Relaxed structures: P-6m2 WC(10-10) on F-43m InAs(110)

6 cells of WC(10-10) on 2 of InAs(110), with [1-210] along [001]; the film is strained by +4.8% and +1.3% in the plane and −1.6% along its normal. The learned potential PET-MAD placed the film on the substrate, for up to three pairs of terminations. DFT then relaxed up to 6 Å on each side of the interface, with the rest of the substrate held and the rest of the film rigid, and the same atoms of each slab alone.

The interface (22 As, 30 C, 22 In and 30 W atoms), relaxed in r2SCAN+rVV10:
104
Lattice="0 6.0877 0 -8.6093 0 0 0 0 48" pbc="T T F"
As -6.452 1.722 6.925
As -2.147 1.722 6.925
In -8.607 0.433 7.657
In -4.302 0.433 7.657
In -6.447 3.034 9.236
In -2.143 3.034 9.236
As -8.6 4.554 9.358
As -4.296 4.554 9.358
In -8.606 0.021 11.511
In -4.301 0.021 11.511
As -6.453 1.553 11.451
As -2.148 1.553 11.451
In -6.457 3.044 13.628
In -2.152 3.044 13.628
As -4.305 4.566 13.628
As 0 4.566 13.628
In -4.305 0 15.78
In 0 0 15.78
As -6.457 1.522 15.78
As -2.152 1.522 15.78
In -6.457 3.044 17.932
In -2.152 3.044 17.932
As -4.305 4.566 17.932
As 0 4.566 17.932
In -4.305 0 20.085
In 0 0 20.085
As -6.457 1.522 20.085
As -2.152 1.522 20.085
In -6.457 3.044 22.237
In -2.152 3.044 22.237
As -4.305 4.566 22.237
As 0 4.566 22.237
In -4.301 0.008 24.348
In -8.606 0.085 24.35
As -6.42 1.545 24.413
As -2.183 1.545 24.414
As -8.604 4.426 26.32
As -4.301 4.645 26.54
In -6.394 3.058 26.593
In -2.206 3.061 26.593
In -4.292 0.134 28.631
As -6.762 1.412 28.657
As -1.825 1.415 28.656
In -8.599 5.421 28.664
C -7.123 2.036 30.5
C -1.459 2.037 30.5
C -7.196 5.081 30.591
C -4.291 5.115 30.591
C -1.385 5.082 30.59
C -4.291 2.091 30.704
W -8.595 3.597 31.246
W -5.706 3.592 31.245
W -2.875 3.593 31.245
W -8.595 0.526 31.295
W -5.715 0.541 31.282
W -2.866 0.542 31.281
C -7.158 0.539 32.929
C -4.291 0.536 32.948
C -1.424 0.54 32.928
C -7.16 3.569 32.909
C -4.291 3.59 32.933
C -1.421 3.569 32.909
W -8.595 2.061 33.727
W -5.726 2.061 33.735
W -2.855 2.061 33.735
W -8.595 5.092 33.725
W -5.725 5.098 33.733
W -2.856 5.098 33.733
C -7.16 2.058 35.393
C -4.291 2.058 35.393
C -1.421 2.058 35.393
C -7.16 5.102 35.393
C -4.291 5.102 35.393
C -1.421 5.102 35.393
W -8.596 0.535 36.209
W -5.726 0.535 36.209
W -2.856 0.535 36.209
W -8.596 3.579 36.209
W -5.726 3.579 36.209
W -2.856 3.579 36.209
C -7.165 0.537 37.863
C -4.295 0.537 37.863
C -1.426 0.537 37.863
C -7.165 3.58 37.863
C -4.295 3.58 37.863
C -1.426 3.58 37.863
W -8.597 2.058 38.703
W -5.727 2.058 38.703
W -2.857 2.058 38.703
W -8.597 5.101 38.703
W -5.727 5.101 38.703
W -2.857 5.101 38.703
C -7.164 2.058 40.405
C -4.294 2.058 40.405
C -1.425 2.058 40.405
C -7.164 5.102 40.405
C -4.294 5.102 40.405
C -1.425 5.102 40.405
W -8.599 0.534 41.055
W -5.729 0.534 41.055
W -2.859 0.534 41.055
W -8.599 3.578 41.055
W -5.729 3.578 41.055
W -2.859 3.578 41.055

The strained slab of P-6m2 WC(10-10) alone (30 C and 30 W atoms), relaxed in r2SCAN+rVV10:
60
Lattice="0 6.0877 0 -8.6093 0 0 0 0 24" pbc="T T F"
C -7.16 2.066 6.817
C -4.29 2.066 6.817
C -1.42 2.066 6.817
C -7.16 5.11 6.817
C -4.29 5.11 6.817
C -1.42 5.11 6.817
W -8.595 0.544 7.374
W -5.726 0.544 7.374
W -2.856 0.544 7.374
W -8.595 3.588 7.374
W -5.726 3.588 7.374
W -2.856 3.588 7.374
C -7.16 0.544 9.075
C -4.291 0.544 9.075
C -1.421 0.544 9.075
C -7.16 3.588 9.075
C -4.291 3.588 9.075
C -1.421 3.588 9.075
W -8.595 2.066 9.868
W -5.725 2.066 9.868
W -2.855 2.066 9.868
W -8.595 5.11 9.868
W -5.725 5.11 9.868
W -2.855 5.11 9.868
C -7.16 2.067 11.529
C -4.29 2.067 11.529
C -1.421 2.067 11.529
C -7.16 5.11 11.529
C -4.29 5.11 11.529
C -1.421 5.11 11.529
W -8.596 0.544 12.345
W -5.726 0.544 12.345
W -2.856 0.544 12.345
W -8.596 3.588 12.345
W -5.726 3.588 12.345
W -2.856 3.588 12.345
C -7.165 0.545 14
C -4.295 0.545 14
C -1.425 0.545 14
C -7.165 3.589 14
C -4.295 3.589 14
C -1.425 3.589 14
W -8.597 2.066 14.839
W -5.727 2.066 14.839
W -2.857 2.066 14.839
W -8.597 5.11 14.839
W -5.727 5.11 14.839
W -2.857 5.11 14.839
C -7.164 2.067 16.542
C -4.294 2.067 16.542
C -1.424 2.067 16.542
C -7.164 5.11 16.542
C -4.294 5.11 16.542
C -1.424 5.11 16.542
W -8.599 0.543 17.192
W -5.729 0.543 17.192
W -2.859 0.543 17.192
W -8.599 3.587 17.192
W -5.729 3.587 17.192
W -2.859 3.587 17.192
